Relaxed structures: Ag3In with Fe on 7 of 15 Ag sites and Al on 1 of 5 In sites

The cell and atoms relaxed within their starting symmetry. The learned potential PET-MAD chose the sites of any additives.

The crystal (Ag8AlFe7In4), relaxed in r2SCAN:
20
Lattice="5.9069 -0.0025 -0.0215 -0.0025 6.9625 0.3794 -2.9845 -1.864 7.8318" pbc="T T T"
Ag 2.967 -0.01 0.118
In -0.022 0.072 0.112
Ag 1.433 4.623 1.014
Ag 4.469 4.6 1.027
In 2.936 2.339 1.7
Fe -0.033 2.135 2.033
Fe 1.42 0.198 2.584
Fe 4.44 0.197 2.614
In 0.011 4.7 3.489
Ag 2.932 4.75 3.506
Fe 4.415 2.197 3.98
Fe 1.441 2.27 3.956
Fe 0.073 0.325 4.578
Al 2.868 0.259 4.739
Fe 1.427 5.207 5.8
Ag -1.474 5.204 5.851
Ag 2.909 2.887 6.215
In 0.018 2.846 6.276
Ag -1.513 0.565 7.033
Ag 1.472 0.498 7.062
